Relaxed structures from a DFT study of an adlayer of Cp on Si-terminated NbSi2(10-12)

They can include metastable forms and reference structures, such as a clean host or a free molecule. Learned potentials proposed many of the starting structures, and made any amorphous part.

A slab (C35H35Nb36Si80), relaxed in rev-vdW-DF2 with the first 60 atoms held:
186
Lattice="14.3393 0 0 -1.4309 14.2677 0 0 0 27.5" pbc="T T F"
Si 10.837 1.617 6
Si 6.56 2.243 6.037
Si -0.275 5.184 6
Si 9.787 5.81 6.037
Si 2.952 8.751 6
Si 13.014 9.377 6.037
Si 6.179 12.318 6
Si 1.902 12.944 6.037
Si 13.782 0.504 6.487
Si 2.67 4.071 6.487
Si 5.897 7.638 6.487
Si 9.124 11.205 6.487
Nb 8.364 0.541 6.881
Si 4.105 1.081 6.863
Nb 11.592 4.108 6.881
Si 7.332 4.648 6.863
Nb 0.479 7.675 6.881
Si 10.559 8.215 6.863
Nb 3.706 11.241 6.881
Si -0.553 11.782 6.863
Nb 0.284 2.986 7.313
Nb 3.511 6.553 7.313
Nb 6.738 10.12 7.313
Nb 9.965 13.687 7.313
Nb 1.702 0.082 7.744
Nb 4.929 3.648 7.744
Nb 8.156 7.215 7.744
Nb 11.384 10.782 7.744
Si 9.119 3.031 7.763
Si 12.346 6.598 7.763
Si 1.234 10.165 7.763
Si 4.461 13.732 7.763
Si 12.238 1.901 8.138
Si 1.126 5.468 8.138
Si 4.353 9.035 8.138
Si 7.58 12.602 8.138
Si 6.803 2.023 8.588
Si 2.526 2.649 8.626
Si 10.03 5.59 8.588
Si 5.753 6.216 8.626
Si 13.257 9.157 8.588
Si 8.981 9.783 8.626
Si 2.145 12.724 8.588
Si 12.208 13.35 8.626
Si 9.748 0.911 9.076
Si 12.975 4.478 9.076
Si 1.863 8.045 9.076
Si 5.09 11.611 9.076
Nb 4.331 0.947 9.47
Si 0.071 1.487 9.451
Nb 7.558 4.514 9.47
Si 3.298 5.054 9.451
Nb 10.785 8.081 9.47
Si 6.525 8.621 9.451
Nb -0.327 11.648 9.47
Si 9.753 12.188 9.451
Nb 10.589 3.393 9.901
Nb -0.523 6.959 9.901
Nb 2.704 10.526 9.901
Nb 5.931 14.093 9.901
Si 5.074 3.433 10.304
Si 8.306 7.002 10.306
Si 11.53 10.559 10.316
Si 0.404 14.129 10.299
Nb 12.006 0.508 10.35
Nb 0.891 4.073 10.361
Nb 4.118 7.632 10.359
Nb 7.343 11.204 10.353
Si 8.206 2.303 10.719
Si 11.418 5.873 10.717
Si 0.312 9.445 10.716
Si 3.538 13.004 10.706
Si 2.757 2.405 11.114
Si 5.993 5.976 11.094
Si 9.22 9.54 11.117
Si 12.412 13.091 11.186
Si 12.869 3.155 11.255
Si 1.767 6.706 11.256
Si 4.991 10.287 11.258
Si 8.207 13.851 11.254
Si 5.678 1.368 11.71
Si 8.903 4.939 11.717
Si 12.168 8.485 11.655
Si 0.99 12.069 11.722
Nb 0.292 1.365 11.993
Nb 3.536 4.917 11.998
Nb 6.758 8.485 11.987
Nb 9.97 12.052 12.008
Si 13.581 5.488 12.145
Si 2.515 9.029 12.11
Si 5.711 12.618 12.124
Si 10.387 1.917 12.158
Nb 3.302 0.217 12.348
Nb 6.533 3.803 12.362
Nb 9.769 7.369 12.374
Nb 12.964 10.901 12.426
Nb 7.912 0.905 12.928
Nb 11.139 4.485 12.937
Nb 0.044 8.018 12.915
Nb 3.243 11.609 12.913
Si 1.552 3.369 13.048
Si 11.028 14.224 12.993
Si 4.835 6.903 13.066
Si 7.975 10.504 13.057
Si 10.562 9.758 13.188
Si -0.505 13.433 13.238
Si 4.169 2.688 13.298
Si 7.388 6.271 13.346
Si 4.614 9.238 13.432
Si 0.997 10.398 13.437
Si 7.835 12.817 13.447
Si 12.567 2.221 13.517
Si 8.816 3.328 13.505
Si 1.386 5.682 13.455
Si 12.048 6.96 13.505
Si 4.158 14.01 13.477
H 2.143 8.372 14.818
H 13.084 10.546 14.838
H 9.962 1.289 14.882
H 13.172 4.966 14.903
H 5.251 12.049 14.873
C 9.243 0.514 15.134
C 12.461 4.18 15.136
C 1.399 7.631 15.094
C 4.524 11.274 15.097
C -0.708 12.759 15.143
H 5.088 1.514 15.207
C 12.786 11.54 15.198
C 4.349 2.338 15.251
C 7.728 6.18 15.335
H 9.806 7.128 15.265
C 4.925 9.864 15.32
H 0.367 12.609 15.345
C 12.886 2.778 15.407
C 1.753 6.213 15.361
C 8.212 13.368 15.351
H 8.01 5.12 15.457
H 2.8 5.918 15.504
H 5.984 9.622 15.464
H 9.272 13.117 15.473
H 2.456 1.123 15.588
H 13.946 2.572 15.601
C 11.193 4.359 15.711
C 8.792 7.16 15.661
C 0.168 7.886 15.72
C 3.285 11.467 15.727
C 8.004 0.703 15.764
H 5.765 4.014 15.82
H 10.655 5.301 15.787
H -0.318 8.857 15.8
H 2.767 12.42 15.818
H 7.476 1.652 15.851
C 3.06 1.978 15.887
C 4.814 3.519 16.007
C 11.683 11.796 15.973
C 12.926 13.721 15.997
C 6.565 6.637 16.128
H 0.363 0.466 16.199
H 5.601 6.133 16.158
C 3.917 9.323 16.224
H 10.869 11.099 16.17
C 7.204 12.822 16.248
C 11.847 2.239 16.281
C 0.723 5.735 16.272
C 10.839 3.159 16.418
C -0.225 6.713 16.447
C 2.933 10.261 16.424
C 8.282 8.114 16.497
C 11.775 13.139 16.471
C 6.221 13.762 16.453
H 3.909 8.298 16.592
H 7.197 11.794 16.611
H 11.838 1.224 16.668
H 0.685 4.723 16.671
C 6.911 7.774 16.805
C 2.786 2.886 16.868
H 9.9 3.003 16.948
C 3.875 3.846 16.943
H 8.818 8.984 16.877
H 13.188 6.612 17.012
H 2.012 10.111 16.986
H 5.301 13.611 17.016
H 11.053 13.598 17.145
H 1.909 2.888 17.516
H 6.266 8.338 17.478
H 3.928 4.674 17.65

A slab (C35H35Nb36Si80), relaxed in rev-vdW-DF2 with the first 60 atoms held:
186
Lattice="14.3393 0 0 -1.4309 14.2677 0 0 0 27.5" pbc="T T F"
Si 10.837 1.617 6
Si 6.56 2.243 6.037
Si -0.275 5.184 6
Si 9.787 5.81 6.037
Si 2.952 8.751 6
Si 13.014 9.377 6.037
Si 6.179 12.318 6
Si 1.902 12.944 6.037
Si 13.782 0.504 6.487
Si 2.67 4.071 6.487
Si 5.897 7.638 6.487
Si 9.124 11.205 6.487
Nb 8.364 0.541 6.881
Si 4.105 1.081 6.863
Nb 11.592 4.108 6.881
Si 7.332 4.648 6.863
Nb 0.479 7.675 6.881
Si 10.559 8.215 6.863
Nb 3.706 11.241 6.881
Si -0.553 11.782 6.863
Nb 0.284 2.986 7.313
Nb 3.511 6.553 7.313
Nb 6.738 10.12 7.313
Nb 9.965 13.687 7.313
Nb 1.702 0.082 7.744
Nb 4.929 3.648 7.744
Nb 8.156 7.215 7.744
Nb 11.384 10.782 7.744
Si 9.119 3.031 7.763
Si 12.346 6.598 7.763
Si 1.234 10.165 7.763
Si 4.461 13.732 7.763
Si 12.238 1.901 8.138
Si 1.126 5.468 8.138
Si 4.353 9.035 8.138
Si 7.58 12.602 8.138
Si 6.803 2.023 8.588
Si 2.526 2.649 8.626
Si 10.03 5.59 8.588
Si 5.753 6.216 8.626
Si 13.257 9.157 8.588
Si 8.981 9.783 8.626
Si 2.145 12.724 8.588
Si 12.208 13.35 8.626
Si 9.748 0.911 9.076
Si 12.975 4.478 9.076
Si 1.863 8.045 9.076
Si 5.09 11.611 9.076
Nb 4.331 0.947 9.47
Si 0.071 1.487 9.451
Nb 7.558 4.514 9.47
Si 3.298 5.054 9.451
Nb 10.785 8.081 9.47
Si 6.525 8.621 9.451
Nb -0.327 11.648 9.47
Si 9.753 12.188 9.451
Nb 10.589 3.393 9.901
Nb -0.523 6.959 9.901
Nb 2.704 10.526 9.901
Nb 5.931 14.093 9.901
Nb 12.006 0.508 10.348
Si 5.071 3.43 10.304
Si 8.303 7.001 10.298
Si 11.532 10.56 10.316
Si 0.409 14.13 10.305
Nb 0.891 4.076 10.357
Nb 4.12 7.633 10.367
Nb 7.343 11.202 10.352
Si 8.205 2.303 10.718
Si 11.427 5.869 10.71
Si 0.311 9.445 10.716
Si 3.536 13.004 10.713
Si 2.746 2.401 11.136
Si 5.998 5.974 11.088
Si 9.223 9.544 11.117
Si 12.41 13.09 11.184
Si 8.209 13.851 11.25
Si 12.866 3.155 11.254
Si 1.765 6.71 11.258
Si 4.99 10.286 11.258
Si 5.67 1.371 11.721
Si 8.907 4.935 11.706
Si 12.172 8.486 11.653
Si 0.996 12.066 11.722
Nb 0.285 1.366 11.995
Nb 3.531 4.92 11.994
Nb 6.765 8.487 11.985
Nb 9.971 12.05 12.008
Si 2.503 9.031 12.117
Si 5.718 12.617 12.122
Si 10.39 1.919 12.155
Si 13.586 5.494 12.151
Nb 9.78 7.363 12.339
Nb 3.3 0.213 12.37
Nb 6.531 3.803 12.364
Nb 12.962 10.901 12.427
Nb 7.915 0.909 12.926
Nb 11.144 4.49 12.934
Nb 0.039 8.023 12.919
Nb 3.252 11.602 12.923
Si 1.468 3.441 13.02
Si 7.973 10.517 13.046
Si 11.02 14.23 12.989
Si 4.88 6.857 13.081
Si 10.551 9.736 13.2
Si -0.521 13.43 13.228
Si 4.122 2.696 13.276
Si 7.424 6.27 13.333
Si 4.609 9.209 13.417
Si 0.996 10.411 13.449
Si 7.837 12.825 13.446
Si 12.562 2.224 13.522
Si 8.818 3.332 13.503
Si 1.413 5.73 13.489
Si 12.028 6.978 13.518
Si 4.179 14.003 13.48
H 5.312 11.962 14.833
H 9.976 1.291 14.886
H 13.224 4.951 14.874
H 2.093 8.461 14.874
H 13.095 10.513 14.87
C 9.247 0.524 15.134
C 12.491 4.191 15.124
C 1.358 7.7 15.117
C 4.588 11.197 15.096
C -0.782 12.751 15.118
C 4.177 2.286 15.227
H 8.734 5.546 15.197
C 12.755 11.503 15.194
H 5.257 2.034 15.257
C 7.776 6.091 15.286
C 4.976 9.782 15.317
C 8.196 13.371 15.349
H 3.376 0.154 15.396
C 12.877 2.782 15.413
C 1.744 6.288 15.386
H 6.032 9.51 15.435
H 0.288 12.639 15.368
H 9.251 13.108 15.479
H 13.931 2.556 15.617
H 2.797 6.042 15.564
C 11.231 4.416 15.698
C 0.111 7.923 15.721
H 8.546 8.188 15.711
C 8.01 0.727 15.76
C 3.324 1.184 15.751
H 6.44 4.321 15.77
H 10.738 5.384 15.769
H -0.394 8.883 15.806
C 3.368 11.407 15.755
H 7.502 1.686 15.854
H 4.25 4.438 15.949
H 2.862 12.365 15.856
C 12.795 13.714 15.919
C 6.716 5.348 16.002
C 7.851 7.394 15.982
C 11.635 11.74 15.951
H 0.185 0.481 16.066
C 3.807 3.451 16.06
C 3.981 9.255 16.239
H 10.85 11.015 16.169
C 7.176 12.837 16.241
C 11.822 2.285 16.295
C 0.707 5.783 16.279
C 10.841 3.234 16.421
C -0.266 6.737 16.439
C 11.661 13.102 16.399
C 6.205 13.789 16.444
C 3.015 10.208 16.461
H 3.979 8.232 16.614
H 7.154 11.809 16.603
H 11.786 1.277 16.7
H 0.677 4.766 16.664
C 2.547 1.668 16.762
C 2.843 3.074 16.95
H 9.897 3.114 16.952
C 6.188 6.154 16.969
H 13.14 6.612 16.987
C 6.899 7.42 16.961
H 2.106 10.072 17.045
H 10.908 13.559 17.04
H 5.278 13.65 17
H 1.84 1.095 17.361
H 6.692 8.252 17.634
H 2.386 3.712 17.706
H 5.379 5.893 17.653

A slab (C35H35Nb36Si80), relaxed in rev-vdW-DF2 with the first 60 atoms held:
186
Lattice="14.3393 0 0 -1.4309 14.2677 0 0 0 27.5" pbc="T T F"
Si 10.837 1.617 6
Si 6.56 2.243 6.037
Si -0.275 5.184 6
Si 9.787 5.81 6.037
Si 2.952 8.751 6
Si 13.014 9.377 6.037
Si 6.179 12.318 6
Si 1.902 12.944 6.037
Si 13.782 0.504 6.487
Si 2.67 4.071 6.487
Si 5.897 7.638 6.487
Si 9.124 11.205 6.487
Nb 8.364 0.541 6.881
Si 4.105 1.081 6.863
Nb 11.592 4.108 6.881
Si 7.332 4.648 6.863
Nb 0.479 7.675 6.881
Si 10.559 8.215 6.863
Nb 3.706 11.241 6.881
Si -0.553 11.782 6.863
Nb 0.284 2.986 7.313
Nb 3.511 6.553 7.313
Nb 6.738 10.12 7.313
Nb 9.965 13.687 7.313
Nb 1.702 0.082 7.744
Nb 4.929 3.648 7.744
Nb 8.156 7.215 7.744
Nb 11.384 10.782 7.744
Si 9.119 3.031 7.763
Si 12.346 6.598 7.763
Si 1.234 10.165 7.763
Si 4.461 13.732 7.763
Si 12.238 1.901 8.138
Si 1.126 5.468 8.138
Si 4.353 9.035 8.138
Si 7.58 12.602 8.138
Si 6.803 2.023 8.588
Si 2.526 2.649 8.626
Si 10.03 5.59 8.588
Si 5.753 6.216 8.626
Si 13.257 9.157 8.588
Si 8.981 9.783 8.626
Si 2.145 12.724 8.588
Si 12.208 13.35 8.626
Si 9.748 0.911 9.076
Si 12.975 4.478 9.076
Si 1.863 8.045 9.076
Si 5.09 11.611 9.076
Nb 4.331 0.947 9.47
Si 0.071 1.487 9.451
Nb 7.558 4.514 9.47
Si 3.298 5.054 9.451
Nb 10.785 8.081 9.47
Si 6.525 8.621 9.451
Nb -0.327 11.648 9.47
Si 9.753 12.188 9.451
Nb 10.589 3.393 9.901
Nb -0.523 6.959 9.901
Nb 2.704 10.526 9.901
Nb 5.931 14.093 9.901
Si 5.081 3.438 10.307
Nb 0.894 4.059 10.348
Si 8.311 6.995 10.327
Si 11.513 10.567 10.298
Nb 7.348 11.211 10.339
Si 0.418 14.136 10.303
Nb 12.001 0.505 10.352
Nb 4.116 7.64 10.352
Si 8.193 2.306 10.72
Si 11.422 5.875 10.716
Si 0.317 9.436 10.702
Si 3.552 13.004 10.714
Si 2.766 2.409 11.108
Si 5.988 5.974 11.117
Si 12.435 13.107 11.118
Si 12.878 3.118 11.239
Si 9.175 9.518 11.238
Si 4.971 10.28 11.243
Si 8.205 13.856 11.247
Si 1.764 6.72 11.252
Si 5.683 1.375 11.716
Si 8.941 4.918 11.668
Si 12.094 8.513 11.725
Si 1.019 12.069 11.709
Nb 0.31 1.35 11.998
Nb 3.533 4.923 11.99
Nb 6.733 8.485 12.003
Nb 9.961 12.072 11.987
Si 10.354 1.908 12.145
Si 13.676 5.415 12.086
Si 2.495 9.042 12.131
Si 5.743 12.605 12.166
Nb 12.991 10.916 12.338
Nb 3.311 0.232 12.358
Nb 6.551 3.804 12.375
Nb 9.757 7.311 12.488
Nb 7.918 0.91 12.945
Nb 11.171 4.427 12.902
Nb 0.018 8.034 12.905
Nb 3.253 11.611 12.922
Si 1.563 3.38 13.048
Si 7.693 10.712 12.955
Si 11.207 14.086 13.03
Si 4.726 6.962 13.057
Si 7.325 6.21 13.184
Si 10.634 9.914 13.24
Si 4.154 2.707 13.329
Si -0.491 13.396 13.291
Si 12.131 6.785 13.361
Si 12.507 2.118 13.464
Si 8.827 3.383 13.511
Si 1.415 5.705 13.458
Si 4.617 9.275 13.457
Si 0.942 10.43 13.46
Si 7.941 12.946 13.541
Si 4.167 14.027 13.495
H 13.316 4.745 14.779
H 9.97 1.359 14.916
H 1.995 8.514 14.914
H 5.203 12.091 14.935
C 12.555 4.028 15.07
C 1.27 7.728 15.101
C 10.478 7.918 15.126
C 4.502 11.289 15.148
C 9.254 0.58 15.16
C 10.42 9.405 15.179
H 0.259 12.111 15.213
C -0.412 12.993 15.24
C 4.466 2.571 15.317
H 6.525 3.561 15.308
C 1.689 6.323 15.349
H 4.766 1.514 15.416
C 12.877 2.611 15.38
C 9.207 7.415 15.441
H 11.405 7.4 15.383
C 4.951 9.889 15.355
H 13.915 2.292 15.534
H 2.747 6.099 15.524
H 6.02 9.699 15.485
H 11.918 11.946 15.489
C 8.24 13.445 15.454
H 8.956 6.363 15.567
C 7.982 0.775 15.72
C 5.505 3.562 15.689
C 11.316 4.322 15.666
H 10.855 5.304 15.723
C 0.002 7.9 15.682
C 9.063 9.69 15.665
H 11.251 9.91 15.692
H 9.296 13.234 15.661
H 7.451 1.721 15.781
C 8.364 8.514 15.795
H -0.529 8.848 15.761
H 8.684 10.694 15.841
C 3.257 11.428 15.778
C 12.597 12.721 15.839
H 2.548 0.271 15.896
H 2.692 12.355 15.867
C 0.127 14.111 16.047
H 2.325 2.46 16.09
C 3.278 2.985 16.097
H 7.324 8.405 16.095
C 0.663 5.774 16.229
C 11.823 2.177 16.285
C 3.968 9.302 16.255
C 7.187 12.924 16.324
C 10.89 3.176 16.418
C -0.342 6.695 16.388
C 6.186 13.854 16.442
C 4.96 4.483 16.539
C 2.95 10.204 16.463
H 0.66 4.752 16.605
H 3.996 8.273 16.611
H 11.758 1.178 16.71
H 7.167 11.921 16.747
C 3.588 4.11 16.81
H 13.07 6.532 16.938
C 12.382 13.607 16.854
C 0.633 0.206 16.982
H 9.952 3.105 16.969
H 5.47 5.354 16.952
H 2.036 10.017 17.025
H 5.244 13.713 16.971
H 2.92 4.647 17.482
H 11.496 13.651 17.488
H 0.739 1.001 17.721

A slab (C35H35Nb36Si80), relaxed in rev-vdW-DF2 with the first 60 atoms held:
186
Lattice="14.3393 0 0 -1.4309 14.2677 0 0 0 27.5" pbc="T T F"
Si 10.837 1.617 6
Si 6.56 2.243 6.037
Si -0.275 5.184 6
Si 9.787 5.81 6.037
Si 2.952 8.751 6
Si 13.014 9.377 6.037
Si 6.179 12.318 6
Si 1.902 12.944 6.037
Si 13.782 0.504 6.487
Si 2.67 4.071 6.487
Si 5.897 7.638 6.487
Si 9.124 11.205 6.487
Nb 8.364 0.541 6.881
Si 4.105 1.081 6.863
Nb 11.592 4.108 6.881
Si 7.332 4.648 6.863
Nb 0.479 7.675 6.881
Si 10.559 8.215 6.863
Nb 3.706 11.241 6.881
Si -0.553 11.782 6.863
Nb 0.284 2.986 7.313
Nb 3.511 6.553 7.313
Nb 6.738 10.12 7.313
Nb 9.965 13.687 7.313
Nb 1.702 0.082 7.744
Nb 4.929 3.648 7.744
Nb 8.156 7.215 7.744
Nb 11.384 10.782 7.744
Si 9.119 3.031 7.763
Si 12.346 6.598 7.763
Si 1.234 10.165 7.763
Si 4.461 13.732 7.763
Si 12.238 1.901 8.138
Si 1.126 5.468 8.138
Si 4.353 9.035 8.138
Si 7.58 12.602 8.138
Si 6.803 2.023 8.588
Si 2.526 2.649 8.626
Si 10.03 5.59 8.588
Si 5.753 6.216 8.626
Si 13.257 9.157 8.588
Si 8.981 9.783 8.626
Si 2.145 12.724 8.588
Si 12.208 13.35 8.626
Si 9.748 0.911 9.076
Si 12.975 4.478 9.076
Si 1.863 8.045 9.076
Si 5.09 11.611 9.076
Nb 4.331 0.947 9.47
Si 0.071 1.487 9.451
Nb 7.558 4.514 9.47
Si 3.298 5.054 9.451
Nb 10.785 8.081 9.47
Si 6.525 8.621 9.451
Nb -0.327 11.648 9.47
Si 9.753 12.188 9.451
Nb 10.589 3.393 9.901
Nb -0.523 6.959 9.901
Nb 2.704 10.526 9.901
Nb 5.931 14.093 9.901
Si 5.067 3.43 10.304
Nb 0.894 4.075 10.348
Si 8.298 6.997 10.305
Si 11.53 10.568 10.297
Si 0.42 14.127 10.316
Nb 12.001 0.502 10.352
Nb 4.118 7.643 10.357
Nb 7.347 11.201 10.367
Si 8.195 2.303 10.713
Si 11.432 5.87 10.718
Si 0.316 9.436 10.71
Si 3.539 13.012 10.716
Si 5.973 5.969 11.138
Si 9.225 9.541 11.087
Si 12.45 13.112 11.117
Si 2.729 2.39 11.186
Si 12.867 3.15 11.25
Si 1.754 6.722 11.254
Si 4.992 10.277 11.258
Si 8.217 13.854 11.259
Si 5.656 1.365 11.721
Si 8.899 4.938 11.721
Si 12.136 8.502 11.706
Si 1.06 12.054 11.652
Nb 0.29 1.35 12.008
Nb 3.513 4.933 11.996
Nb 6.758 8.488 11.995
Nb 9.993 12.054 11.985
Si 10.374 1.919 12.124
Si 5.731 12.599 12.117
Si 13.617 5.486 12.156
Si 2.477 9.06 12.152
Nb 13.008 10.93 12.337
Nb 3.281 0.201 12.427
Nb 6.529 3.781 12.366
Nb 9.76 7.372 12.365
Nb 7.91 0.903 12.923
Nb 11.143 4.477 12.927
Nb 0.033 8.057 12.934
Nb 3.266 11.591 12.919
Si 1.336 3.53 12.988
Si 4.69 7.013 13.019
Si 11.2 14.086 13.046
Si 8.112 10.422 13.083
Si 4.144 2.73 13.226
Si -0.56 13.303 13.2
Si 7.348 6.262 13.278
Si 10.655 9.837 13.334
Si 12.497 2.126 13.447
Si 7.837 12.776 13.416
Si 4.223 13.979 13.448
Si 8.833 3.308 13.486
Si 1.451 5.792 13.523
Si 12.045 6.901 13.504
Si 4.643 9.302 13.492
Si 0.917 10.544 13.516
H 9.971 1.262 14.831
H 13.202 4.861 14.888
H 2.12 8.511 14.871
H 5.318 12.034 14.878
H 1.969 14.087 14.863
C 9.248 0.497 15.095
C 3.896 2.049 15.116
C 12.475 4.092 15.136
C 1.384 7.755 15.124
C 4.582 11.273 15.118
C 3.076 0.813 15.192
C 7.412 5.884 15.234
H 11.987 9.124 15.187
C 12.859 2.673 15.35
H 8.487 5.609 15.259
C 11.038 9.681 15.284
C 8.205 13.35 15.316
H 4.968 1.921 15.354
H 6.565 3.773 15.441
C 1.763 6.344 15.415
C 4.966 9.861 15.39
H 9.261 13.078 15.432
H 13.915 2.412 15.479
H 2.816 6.113 15.621
H 6.018 9.615 15.573
C 0.125 7.986 15.697
C 3.333 11.497 15.719
H 11.838 11.775 15.669
C 8.029 0.707 15.756
C 11.237 4.291 15.763
C 6.541 4.808 15.783
H 9.693 7.933 15.813
H -0.363 8.957 15.768
H 2.829 12.457 15.802
H 7.522 1.666 15.856
C 3.155 3.021 15.926
H 10.726 5.248 15.856
H 7.535 8.046 15.92
C 1.962 1.066 15.954
C 9.98 8.961 16.025
C 11.137 10.993 15.96
H 3.474 4.048 16.078
C 7.076 7.069 16.052
H 1.167 0.352 16.172
C 11.841 2.135 16.241
C 7.212 12.823 16.24
C 0.704 5.853 16.295
C 3.926 9.357 16.279
C 2.013 2.425 16.408
C 10.867 3.083 16.445
C -0.272 6.807 16.419
C 2.953 10.312 16.436
C 6.246 13.776 16.463
H 11.822 1.107 16.603
H 7.211 11.8 16.615
H 0.663 4.845 16.701
H 3.894 8.34 16.664
C 5.785 5.325 16.794
H 9.941 2.941 17.002
C 6.114 6.727 16.957
H 13.123 6.692 16.95
C 9.473 9.787 16.986
H 2.018 10.187 16.981
C 10.198 11.045 16.95
H 5.338 13.641 17.049
H 1.271 2.89 17.054
H 5.071 4.777 17.407
H 10.01 11.888 17.614
H 5.677 7.387 17.705
H 8.67 9.545 17.684

A slab (C40H40Nb36Si80), relaxed in rev-vdW-DF2 with the first 60 atoms held:
196
Lattice="14.3393 0 0 -1.4309 14.2677 0 0 0 27.5" pbc="T T F"
Si 10.837 1.617 6
Si 6.56 2.243 6.037
Si -0.275 5.184 6
Si 9.787 5.81 6.037
Si 2.952 8.751 6
Si 13.014 9.377 6.037
Si 6.179 12.318 6
Si 1.902 12.944 6.037
Si 13.782 0.504 6.487
Si 2.67 4.071 6.487
Si 5.897 7.638 6.487
Si 9.124 11.205 6.487
Nb 8.364 0.541 6.881
Si 4.105 1.081 6.863
Nb 11.592 4.108 6.881
Si 7.332 4.648 6.863
Nb 0.479 7.675 6.881
Si 10.559 8.215 6.863
Nb 3.706 11.241 6.881
Si -0.553 11.782 6.863
Nb 0.284 2.986 7.313
Nb 3.511 6.553 7.313
Nb 6.738 10.12 7.313
Nb 9.965 13.687 7.313
Nb 1.702 0.082 7.744
Nb 4.929 3.648 7.744
Nb 8.156 7.215 7.744
Nb 11.384 10.782 7.744
Si 9.119 3.031 7.763
Si 12.346 6.598 7.763
Si 1.234 10.165 7.763
Si 4.461 13.732 7.763
Si 12.238 1.901 8.138
Si 1.126 5.468 8.138
Si 4.353 9.035 8.138
Si 7.58 12.602 8.138
Si 6.803 2.023 8.588
Si 2.526 2.649 8.626
Si 10.03 5.59 8.588
Si 5.753 6.216 8.626
Si 13.257 9.157 8.588
Si 8.981 9.783 8.626
Si 2.145 12.724 8.588
Si 12.208 13.35 8.626
Si 9.748 0.911 9.076
Si 12.975 4.478 9.076
Si 1.863 8.045 9.076
Si 5.09 11.611 9.076
Nb 4.331 0.947 9.47
Si 0.071 1.487 9.451
Nb 7.558 4.514 9.47
Si 3.298 5.054 9.451
Nb 10.785 8.081 9.47
Si 6.525 8.621 9.451
Nb -0.327 11.648 9.47
Si 9.753 12.188 9.451
Nb 10.589 3.393 9.901
Nb -0.523 6.959 9.901
Nb 2.704 10.526 9.901
Nb 5.931 14.093 9.901
Nb 12.002 0.513 10.328
Si 5.077 3.443 10.3
Nb 0.891 4.079 10.331
Si 8.304 7.009 10.304
Nb 4.116 7.647 10.327
Si 11.53 10.576 10.3
Nb 7.345 11.212 10.331
Si 0.419 14.143 10.304
Si 8.217 2.297 10.712
Si 11.444 5.864 10.713
Si 0.332 9.432 10.712
Si 3.558 12.998 10.714
Si 2.733 2.417 11.205
Si 12.861 3.127 11.218
Si 5.961 5.987 11.204
Si 1.75 6.695 11.218
Si 9.188 9.55 11.202
Si 4.976 10.26 11.218
Si 12.415 13.121 11.203
Si 8.204 13.829 11.219
Si 5.693 1.361 11.71
Si 8.926 4.922 11.708
Si 12.148 8.494 11.71
Si 1.04 12.057 11.708
Nb 0.299 1.36 11.996
Nb 3.528 4.924 11.996
Nb 6.753 8.493 11.996
Nb 9.981 12.058 11.996
Si 10.419 1.888 12.145
Si 13.657 5.45 12.14
Si 2.533 9.023 12.144
Si 5.773 12.583 12.138
Nb 3.326 0.203 12.349
Nb 6.557 3.771 12.342
Nb 9.781 7.336 12.348
Nb 13.01 10.905 12.342
Si 12.386 0.013 12.929
Nb 7.947 0.889 12.935
Si 1.287 3.578 12.948
Nb 11.178 4.452 12.936
Si 4.502 7.147 12.93
Nb 0.063 8.025 12.935
Si 7.745 10.707 12.946
Nb 3.292 11.585 12.935
Si 4.189 2.695 13.268
Si 7.401 6.262 13.276
Si 10.639 9.829 13.27
Si -0.488 13.395 13.276
Si 12.635 2.261 13.541
Si 8.848 3.314 13.477
Si 1.53 5.837 13.541
Si 12.086 6.863 13.457
Si 4.748 9.395 13.542
Si 0.962 10.45 13.477
Si 7.98 12.967 13.54
Si 4.204 13.994 13.452
H 10.042 1.396 14.895
H 13.334 4.911 14.867
H 2.16 8.54 14.895
H 5.443 12.049 14.864
C 9.319 0.621 15.138
C 12.597 4.158 15.131
C 1.438 7.764 15.137
C 4.707 11.295 15.131
C 4.159 2.591 15.27
C 7.307 6.228 15.276
C 10.599 9.736 15.272
C -0.587 13.361 15.276
C 12.979 2.755 15.461
H 4.94 3.353 15.457
C 1.858 6.368 15.456
H 7.957 7.103 15.463
C 5.092 9.893 15.462
H 11.352 10.524 15.461
C 8.306 13.492 15.458
H 0.06 14.239 15.463
H 13.169 0.108 15.557
H 14.033 2.503 15.634
H 2.341 3.91 15.58
H 2.918 6.153 15.639
H 5.297 7.251 15.559
H 6.146 9.643 15.635
H 8.733 10.988 15.58
H 9.365 13.272 15.64
C 8.053 0.828 15.715
H 7.526 1.781 15.749
C 11.336 4.402 15.707
H 10.841 5.372 15.74
C 0.172 7.969 15.715
C 3.448 11.538 15.709
H 2.95 12.506 15.741
H 5.382 0.757 15.827
C 2.842 2.979 15.821
C 5.938 6.412 15.813
H 11.886 7.946 15.833
H -0.353 8.923 15.753
C 9.267 10.076 15.82
C 12.383 13.54 15.812
C 4.444 1.293 15.93
H 8.79 4.604 15.852
C 10.93 8.45 15.935
H 0.901 11.743 15.853
C 7.784 4.998 15.956
C -0.105 12.134 15.957
C 11.936 2.289 16.367
C 0.829 5.868 16.361
C 4.051 9.426 16.37
C 7.276 12.995 16.364
C 10.959 3.246 16.474
C -0.172 6.798 16.476
C 3.073 10.383 16.478
C 6.276 13.927 16.477
C 3.396 0.956 16.739
C 2.396 2.003 16.667
C 5.644 5.393 16.673
C 9.893 8.076 16.743
C 8.857 9.086 16.668
C 12.093 12.521 16.674
H 11.91 1.303 16.829
C 6.793 4.513 16.763
H 0.827 4.877 16.812
H 4.027 8.441 16.833
C -1.094 11.645 16.765
H 7.273 12.005 16.819
H 10.029 3.139 17.033
H 13.243 6.663 17.038
H 2.145 10.276 17.039
H 5.352 13.795 17.04
H 1.456 2.005 17.22
H 4.709 5.255 17.217
H 7.916 9.056 17.22
H 11.159 12.382 17.22
H 3.317 0.059 17.355
H 6.849 3.621 17.389
H 9.845 7.177 17.358
H -1.034 10.754 17.392
